Relaxed crystal structures

CuZnSeCl (Pmmn), relaxed in HSE06+D3:
{"group": "Pmmn", "origin": 1, "cell": {"a": 3.887, "b": 3.861, "c": 10.802}, "sites": [["Cu", "2a", 0, 0, 0.9806], ["Zn", "2a", 0, 0, 0.2817], ["Se", "2b", 0, 0.5, 0.1449], ["Cl", "2b", 0, 0.5, 0.6037]]}

HgZn2(SeH)Se2Cl (P21/m), relaxed in HSE06+D3:
{"group": "P2_1/m", "cell": {"a": 4.008, "b": 4.066, "c": 22.107, "beta": 91.29}, "sites": [["Cl", "2e", 0.2558, 0.25, 0.046], ["Zn", "2e", 0.7626, 0.25, 0.0997], ["Se", "2e", 0.7692, 0.75, 0.16], ["Hg", "2e", 0.2779, 0.75, 0.2359], ["Se", "2e", 0.2904, 0.25, 0.3103], ["Zn", "2e", 0.7997, 0.25, 0.3728], ["Se", "2e", 0.7675, 0.75, 0.4358], ["H", "2e", 0.115, 0.75, 0.4585]]}

CdZn3(SeH)Se3Cl (P21/m), relaxed in HSE06+D3:
{"group": "P2_1/m", "cell": {"a": 4.002, "b": 4.036, "c": 27.823, "beta": 91.05}, "sites": [["Cl", "2e", 0.2547, 0.25, 0.0379], ["Cd", "2e", 0.7613, 0.25, 0.0901], ["Se", "2e", 0.7687, 0.75, 0.1489], ["Zn", "2e", 0.2751, 0.75, 0.1988], ["Se", "2e", 0.2812, 0.25, 0.2483], ["Zn", "2e", 0.7874, 0.25, 0.2985], ["Se", "2e", 0.7951, 0.75, 0.348], ["Zn", "2e", 0.3031, 0.75, 0.3982], ["Se", "2e", 0.2697, 0.25, 0.4487], ["H", "2e", 0.6177, 0.25, 0.4664]]}

Cd3Zn(SH)SeS2Cl (P21/m), relaxed in HSE06+D3:
{"group": "P2_1/m", "cell": {"a": 4.068, "b": 4.052, "c": 27.735, "beta": 90.93}, "sites": [["Cl", "2e", 0.2542, 0.25, 0.0368], ["Cd", "2e", 0.7598, 0.25, 0.0877], ["S", "2e", 0.7658, 0.75, 0.1409], ["Cd", "2e", 0.2717, 0.75, 0.1941], ["S", "2e", 0.2779, 0.25, 0.2475], ["Cd", "2e", 0.7839, 0.25, 0.3007], ["Se", "2e", 0.7882, 0.75, 0.3596], ["Zn", "2e", 0.2931, 0.75, 0.4084], ["S", "2e", 0.2801, 0.25, 0.4531], ["H", "2e", 0.5944, 0.25, 0.4688]]}

CdZn3(OH)Se3Cl (P21/m), relaxed in HSE06+D3:
{"group": "P2_1/m", "cell": {"a": 4.025, "b": 4.038, "c": 24.671, "beta": 93.82}, "sites": [["Cl", "2e", 0.268, 0.25, 0.0424], ["Cd", "2e", 0.7918, 0.25, 0.1008], ["Se", "2e", 0.8193, 0.75, 0.1672], ["Zn", "2e", 0.3423, 0.75, 0.2231], ["Se", "2e", 0.363, 0.25, 0.2791], ["Zn", "2e", 0.8842, 0.25, 0.3352], ["Se", "2e", 0.9248, 0.75, 0.3912], ["Zn", "2e", 0.4646, 0.75, 0.449], ["O", "2e", 0.355, 0.25, 0.4712], ["H", "2e", 0.117, 0.25, 0.4646]]}

Cd7Zn2(OH)Se2S6Cl (P21/m), relaxed in HSE06+D3:
{"group": "P2_1/m", "cell": {"a": 4.094, "b": 4.089, "c": 53.66, "beta": 91.79}, "sites": [["Cl", "2e", 0.2577, 0.25, 0.0183], ["Cd", "2e", 0.7684, 0.25, 0.0443], ["Se", "2e", 0.7811, 0.75, 0.0742], ["Zn", "2e", 0.2914, 0.75, 0.0993], ["S", "2e", 0.3008, 0.25, 0.1217], ["Cd", "2e", 0.8121, 0.25, 0.1489], ["S", "2e", 0.8233, 0.75, 0.1762], ["Cd", "2e", 0.3345, 0.75, 0.2034], ["S", "2e", 0.3459, 0.25, 0.2306], ["Cd", "2e", 0.8571, 0.25, 0.2578], ["S", "2e", 0.8682, 0.75, 0.2851], ["Cd", "2e", 0.3794, 0.75, 0.3123], ["S", "2e", 0.3905, 0.25, 0.3395], ["Cd", "2e", 0.9018, 0.25, 0.3667], ["S", "2e", 0.9092, 0.75, 0.394], ["Cd", "2e", 0.4175, 0.75, 0.4212], ["Se", "2e", 0.4581, 0.25, 0.4512], ["Zn", "2e", 0.9858, 0.25, 0.477], ["O", "2e", 0.8784, 0.75, 0.4861], ["H", "2e", 0.6471, 0.75, 0.4825]]}

MgZn3(SeH)Se3Cl (P21/m), relaxed in HSE06+D3:
{"group": "P2_1/m", "cell": {"a": 3.981, "b": 4.01, "c": 27.373, "beta": 91.06}, "sites": [["Cl", "2e", 0.2555, 0.25, 0.0387], ["Mg", "2e", 0.7613, 0.25, 0.0842], ["Se", "2e", 0.7685, 0.75, 0.14], ["Zn", "2e", 0.275, 0.75, 0.1914], ["Se", "2e", 0.2812, 0.25, 0.2422], ["Zn", "2e", 0.7875, 0.25, 0.2935], ["Se", "2e", 0.7955, 0.75, 0.3443], ["Zn", "2e", 0.3037, 0.75, 0.3956], ["Se", "2e", 0.2682, 0.25, 0.4475], ["H", "2e", 0.6174, 0.25, 0.4658]]}

HgZn8(OH)Se8Cl (P21/m), relaxed in HSE06+D3:
{"group": "P2_1/m", "cell": {"a": 3.992, "b": 4, "c": 52.988, "beta": 91.72}, "sites": [["Cl", "2e", 0.2594, 0.25, 0.0201], ["Hg", "2e", 0.7708, 0.25, 0.0489], ["Se", "2e", 0.7839, 0.75, 0.0803], ["Zn", "2e", 0.2943, 0.75, 0.1064], ["Se", "2e", 0.3048, 0.25, 0.1328], ["Zn", "2e", 0.8153, 0.25, 0.1592], ["Se", "2e", 0.8258, 0.75, 0.1855], ["Zn", "2e", 0.3363, 0.75, 0.2119], ["Se", "2e", 0.3467, 0.25, 0.2382], ["Zn", "2e", 0.8572, 0.25, 0.2645], ["Se", "2e", 0.8676, 0.75, 0.2908], ["Zn", "2e", 0.3781, 0.75, 0.3172], ["Se", "2e", 0.3886, 0.25, 0.3435], ["Zn", "2e", 0.8992, 0.25, 0.3699], ["Se", "2e", 0.9072, 0.75, 0.3962], ["Zn", "2e", 0.4159, 0.75, 0.4226], ["Se", "2e", 0.4452, 0.25, 0.4489], ["Zn", "2e", 0.9725, 0.25, 0.4761], ["O", "2e", 0.8525, 0.75, 0.4869], ["H", "2e", 0.614, 0.75, 0.4839]]}

Cd7Zn2(OH)Se2S6Cl (Cmc21), relaxed in HSE06+D3:
{"group": "Cmc2_1", "cell": {"a": 3.988, "b": 110.854, "c": 4.068}, "sites": [["H", "4a", 0, 0.0021, 0.1802], ["O", "4a", 0, 0.0079, -0.0058], ["Cd", "4a", 0, 0.5169, -0.0052], ["S", "4a", 0, 0.53, 0.4969], ["Cd", "4a", 0, 0.0436, 0.5], ["Se", "4a", 0, 0.0582, -0.0003], ["Cd", "4a", 0, 0.5732, -0.0006], ["S", "4a", 0, 0.5865, 0.4995], ["Zn", "4a", 0, 0.0977, 0.4998], ["S", "4a", 0, 0.1086, -0.0002], ["Cd", "4a", 0, 0.6223, 0], ["S", "4a", 0, 0.6355, 0.5], ["Cd", "4a", 0, 0.1492, 0.5002], ["S", "4a", 0, 0.1625, 0.0002], ["Zn", "4a", 0, 0.6737, 0.0003], ["S", "4a", 0, 0.6846, 0.5003], ["Cd", "4a", 0, 0.1983, 0.5003], ["Se", "4a", 0, 0.2129, 0.0003], ["Cd", "4a", 0, 0.7278, 0.0004], ["Cl", "4a", 0, 0.7406, 0.5004]]}
